Relaxed surfaces of Ta3GaGe5 (C2)

Miller indices refer to the conventional cell with roughly a = 4.9 Å, b = 8.5 Å, c = 6.8 Å, beta = 90.1°. A slab's termination, or an adsorbate's site, needn't be the most stable one. Unless it was free, the lattice is the bulk crystal's, which may come from another functional.

A (201) slab (5 Ga, 25 Ge and 15 Ta atoms), relaxed in r2SCAN:
45
Lattice="8.3836 0 0 -3.9901 7.3732 0 0 0 25.0126" pbc="T T F"
Ge 0.612 5.561 7.394
Ge 5.974 0.751 7.567
Ga 3.33 1.034 7.683
Ta -0.884 3.057 7.816
Ge 4.928 3.898 7.817
Ge 0.187 0.579 7.979
Ta -1.91 6.03 7.953
Ge 1.672 3.172 8.07
Ta 3.061 5.675 8.318
Ge 5.98 2.193 9.797
Ge -0.871 4.768 9.934
Ta 0.619 7.154 9.894
Ge 2 0.429 10.085
Ta 3.426 2.884 10.052
Ga 4.976 5.356 10.194
Ta 0.207 2.403 10.458
Ge 3.239 7.302 10.471
Ge 1.684 4.815 10.556
Ge 4.548 1.506 12.146
Ge -0.893 6.385 12.13
Ta 6.083 3.906 12.204
Ga 2.029 2.112 12.506
Ge 3.491 4.565 12.506
Ta -3.437 7.009 12.506
Ta 1.677 6.531 12.808
Ge 7.178 1.576 12.883
Ge 0.297 4.039 12.867
Ge 4.571 3.095 14.456
Ge -2.366 5.646 14.541
Ta 3.152 0.648 14.554
Ga 3.479 6.248 14.818
Ge 0.562 1.285 14.927
Ta 2.043 3.708 14.96
Ge 5.745 0.825 15.078
Ta -1.249 3.272 15.118
Ge 0.22 5.625 15.215
Ta 4.672 4.715 16.695
Ge 3.131 2.303 16.942
Ge -2.432 7.135 17.033
Ta 7.349 0.513 17.059
Ta 4.247 0 17.196
Ge 2.22 5.511 17.196
Ga 0.462 2.743 17.33
Ge -1.046 4.934 17.446
Ge 5.737 2.507 17.618

A (20-1) slab (5 Ga, 25 Ge and 15 Ta atoms), relaxed in r2SCAN:
45
Lattice="8.4025 0 0 4.0189 7.3791 0 0 0 25.0841" pbc="T T F"
Ge 1.645 0.095 7.413
Ge 7.299 5.016 7.583
Ta 8.586 2.57 7.803
Ga 10.561 4.457 7.83
Ge 8.795 7.179 7.825
Ta 3.338 2.052 7.99
Ge 5.925 2.84 8.072
Ge 7.509 0.299 8.201
Ta 4.668 5.286 8.438
Ge 8.614 4.342 9.76
Ge 1.688 1.769 9.931
Ta 7.071 6.694 9.876
Ga 4.952 1.302 10.118
Ta 10.468 6.22 10.094
Ge 3.478 3.702 10.24
Ta 7.549 1.988 10.577
Ge 6.037 4.331 10.563
Ge 4.558 6.901 10.69
Ge 3.153 1.022 12.117
Ge 8.656 5.934 12.126
Ta 10.038 3.449 12.177
Ge 6.406 0.494 12.542
Ta 4.959 2.929 12.542
Ga 3.486 5.409 12.542
Ta 6.093 6.097 12.908
Ge 8.955 1.12 12.958
Ge 7.498 3.603 12.967
Ge 10.065 5.181 14.395
Ta 4.548 0.205 14.507
Ge 3.212 2.653 14.521
Ge 4.989 4.6 14.844
Ga 6.392 2.157 14.966
Ta 11.856 7.044 14.99
Ta 9.045 2.875 15.208
Ge 7.543 5.247 15.153
Ge 1.97 0.395 15.324
Ta 3.029 4.312 16.646
Ge 10.069 6.811 16.883
Ge 4.575 2.038 17.012
Ta 6.505 3.933 17.094
Ge 7.795 1.594 17.259
Ga 4.957 6.119 17.254
Ta 7.559 6.952 17.281
Ge 2.008 1.873 17.501
Ge 9.033 4.484 17.671

A (131) slab (5 Ga, 25 Ge and 15 Ta atoms), relaxed in r2SCAN with the first 9 atoms held:
45
Lattice="8.372 0 0 4.0095 7.3842 0 0 0 25.0419" pbc="T T F"
Ta 5.638 0.846 12.108
Ge 4.247 3.326 12.106
Ge 11.115 5.801 12.164
Ta 2.381 1.464 12.549
Ge 9.236 3.921 12.531
Ge 7.831 6.324 12.537
Ge 8.195 0.724 12.933
Ga 6.741 3.197 12.916
Ta 5.287 5.644 12.936
Ge 5.755 4.219 7.374
Ge 4.089 6.685 7.58
Ge 2.525 4.569 7.73
Ge 9.102 7.299 7.73
Ta 7.043 1.703 7.774
Ta 3.959 2.321 7.993
Ge 1.34 1.553 8.069
Ga 8.234 4.031 8.163
Ta 6.7 6.49 8.359
Ge 7.145 0.004 9.783
Ta 4.209 4.985 9.822
Ge 5.646 2.588 9.912
Ge 2.35 3.058 10.116
Ta 9.286 5.542 10.123
Ge 3.805 0.663 10.197
Ta 8.194 2.369 10.582
Ge 6.756 4.852 10.606
Ga 5.297 7.366 10.554
Ge 9.694 6.579 14.426
Ge 4.144 1.685 14.543
Ta 2.735 4.114 14.486
Ge 6.296 7.16 14.855
Ge 9.292 2.211 14.974
Ta 7.88 4.724 14.99
Ga 3.785 6.5 15.148
Ta 6.721 1.514 15.213
Ge 5.327 3.986 15.22
Ta 8.21 7.357 16.645
Ge 9.672 4.906 16.896
Ta 0.861 0.468 17.093
Ge 2.813 2.325 17.065
Ta 3.808 4.82 17.279
Ge 6.333 5.626 17.323
Ge 7.931 2.785 17.352
Ga 5.37 2.529 17.452
Ge 10.688 7.294 17.616

A (13-1) slab (5 Ga, 25 Ge and 15 Ta atoms), relaxed in r2SCAN with the first 9 atoms held:
45
Lattice="8.3836 0 0 4.0228 7.3852 0 0 0 24.9901" pbc="T T F"
Ge 7.878 0.497 12.116
Ga 6.414 2.965 12.099
Ta 4.973 5.42 12.119
Ge 2.718 0 12.508
Ge 1.315 2.404 12.503
Ta 8.256 4.927 12.485
Ge 3.893 3.078 12.824
Ta 5.297 0.606 12.866
Ge 10.812 5.577 12.891
Ga 4.965 2.043 7.361
Ge 10.496 7.03 7.571
Ge 8.034 1.772 7.691
Ta 3.493 4.532 7.754
Ge 5.406 6.401 7.757
Ge 2.416 2.196 8.046
Ta 6.65 4.051 7.955
Ge 9.229 4.777 8.011
Ta 7.852 7.157 8.35
Ga 3.514 6.29 9.769
Ta 6.41 1.275 9.86
Ge 4.984 3.706 9.881
Ta 1.328 0.837 10.053
Ge 8.204 3.257 10.093
Ge 6.762 5.65 10.187
Ta 2.397 3.876 10.464
Ge 9.35 6.288 10.466
Ge 3.86 1.443 10.551
Ga 4.992 7.104 14.427
Ta 7.88 2.176 14.503
Ge 6.48 4.625 14.471
Ge 8.288 6.554 14.832
Ta 2.743 1.673 14.922
Ge 9.678 4.12 14.921
Ta 3.883 4.741 15.131
Ge 10.886 7.179 15.056
Ge 5.288 2.334 15.201
Ta 6.428 6.287 16.689
Ge 0.929 1.406 16.833
Ga 7.927 3.944 16.972
Ta 9.822 5.92 17.018
Ta 6.764 1.433 17.199
Ge 4.226 0.677 17.298
Ge 2.711 3.572 17.319
Ge 5.362 3.826 17.394
Ge 3.974 6.406 17.586

A (010) slab (3 Ga, 15 Ge and 9 Ta atoms), relaxed in r2SCAN with the first 9 atoms held:
27
Lattice="4.9505 0 0 -0.032 6.7749 0 0 0 27.0551" pbc="T T F"
Ta 2.459 3.387 11.741
Ge 3.765 1.154 12.414
Ge 1.154 5.621 12.414
Ga -0.016 3.387 13.148
Ta 1.264 1.095 13.857
Ta 3.655 5.68 13.857
Ge 2.459 3.387 14.599
Ge 3.699 1.14 15.314
Ge 1.219 5.635 15.314
Ta -0.016 3.387 7.826
Ge 1.046 1.043 7.951
Ge 3.873 5.732 7.951
Ga 2.459 3.387 8.771
Ta 3.713 1.133 9.548
Ta 1.206 5.642 9.548
Ge -0.016 3.387 10.435
Ge 1.225 1.142 10.942
Ge 3.693 5.632 10.942
Ta -0.016 3.387 16.035
Ge 1.314 1.169 16.721
Ge 3.604 5.606 16.721
Ga 2.459 3.387 17.56
Ta 3.857 1.074 18.114
Ta 1.061 5.701 18.114
Ge -0.016 3.387 18.872
Ge 1.505 1.26 19.481
Ge 3.413 5.515 19.481

A (11-1) slab (6 Ga, 30 Ge and 18 Ta atoms), relaxed in r2SCAN with the first 22 atoms held:
54
Lattice="8.4025 0 0 -2.9064 9.4724 0 0 0 25.7504" pbc="T T F"
Ge 6.422 3.252 11.067
Ge 0.566 4.034 11.067
Ge 4.968 7.988 11.067
Ge -0.887 8.77 11.067
Ge 4.604 1.399 11.67
Ge 3.151 6.135 11.67
Ga 7.872 1.124 12.264
Ta 2.062 1.945 12.266
Ga 6.419 5.86 12.264
Ta 0.609 6.681 12.266
Ta 4.551 3.975 12.859
Ta 3.098 8.711 12.859
Ta -0.51 3.698 13.48
Ge 2.024 4.548 13.517
Ta -1.963 8.434 13.48
Ge 0.571 9.284 13.517
Ge 6.046 1.839 14.009
Ge 4.593 6.576 14.009
Ge 0.949 1.556 14.684
Ge 3.497 2.338 14.683
Ge -0.504 6.293 14.684
Ge 2.043 7.075 14.683
Ge -0.336 1.337 7.558
Ge -1.789 6.073 7.558
Ge 1.78 3.151 8.052
Ge 0.327 7.887 8.052
Ga 5.016 2.65 8.604
Ga 3.562 7.386 8.604
Ta -0.942 3.761 8.731
Ta -2.395 8.497 8.731
Ta 3.031 0.944 9.342
Ta 1.578 5.68 9.342
Ta 6.456 0.618 9.874
Ge 0.553 1.572 9.923
Ta 5.003 5.354 9.874
Ge -0.901 6.308 9.923
Ge 3.127 3.555 10.301
Ge 1.674 8.292 10.301
Ge 6.047 4.429 15.378
Ge 4.594 9.165 15.378
Ta 4.97 0.182 15.807
Ga 0.887 4.211 15.811
Ta 3.517 4.918 15.807
Ga -0.566 8.948 15.811
Ta 7.509 2.321 16.418
Ta 6.056 7.057 16.418
Ta 2.456 2.184 17.048
Ta 1.003 6.92 17.048
Ge 5.031 2.587 17.218
Ge 3.578 7.323 17.218
Ge 0.495 0.213 17.621
Ge -0.958 4.949 17.621
Ge 1.746 4.553 18.137
Ge 0.293 9.289 18.137

A (021) slab (6 Ga, 30 Ge and 18 Ta atoms), relaxed in r2SCAN with the first 22 atoms held:
54
Lattice="8.3836 0 0 -2.8854 9.4712 0 0 0 25.8278" pbc="T T F"
Ge 2.758 2.12 11.127
Ge 5.335 2.865 11.075
Ge 1.315 6.855 11.127
Ge 3.893 7.6 11.075
Ge 0.937 0.269 11.726
Ge -0.506 5.004 11.726
Ge 4.161 0.028 12.311
Ta 6.74 0.732 12.326
Ge 2.718 4.764 12.311
Ta 5.297 5.468 12.326
Ta 0.95 2.86 12.937
Ta -0.493 7.596 12.937
Ta 4.233 2.611 13.498
Ge 6.789 3.376 13.532
Ta 2.791 7.346 13.498
Ge 5.346 8.112 13.532
Ga 2.391 0.712 14.125
Ga 0.948 5.447 14.125
Ge -0.13 1.166 14.701
Ge -1.573 5.902 14.701
Ge 5.676 0.421 14.752
Ge 4.233 5.157 14.752
Ge 4.456 0.19 7.572
Ge 3.013 4.926 7.572
Ge 6.505 2.06 8.135
Ge 5.063 6.796 8.135
Ge 1.346 1.496 8.622
Ge -0.097 6.231 8.622
Ta 3.743 2.561 8.754
Ta 2.3 7.297 8.754
Ta 6.367 4.56 9.34
Ta 4.924 9.296 9.34
Ge 5.326 0.408 9.943
Ta 1.365 4.257 9.934
Ge 3.883 5.144 9.943
Ta -0.078 8.992 9.934
Ga -0.49 2.42 10.422
Ga -1.933 7.156 10.422
Ge 2.359 3.291 15.401
Ge 0.916 8.027 15.401
Ge 5.608 3.099 15.89
Ta -0.173 3.722 15.884
Ge 4.165 7.835 15.89
Ta -1.616 8.457 15.884
Ta 3.873 1.211 16.475
Ta 2.43 5.947 16.475
Ta 7.182 1.078 17.067
Ta 5.74 5.814 17.067
Ge 1.397 1.442 17.28
Ge -0.045 6.177 17.28
Ga 3.68 3.813 17.702
Ga 2.237 8.549 17.702
Ge 6.468 3.449 18.231
Ge 5.025 8.184 18.231
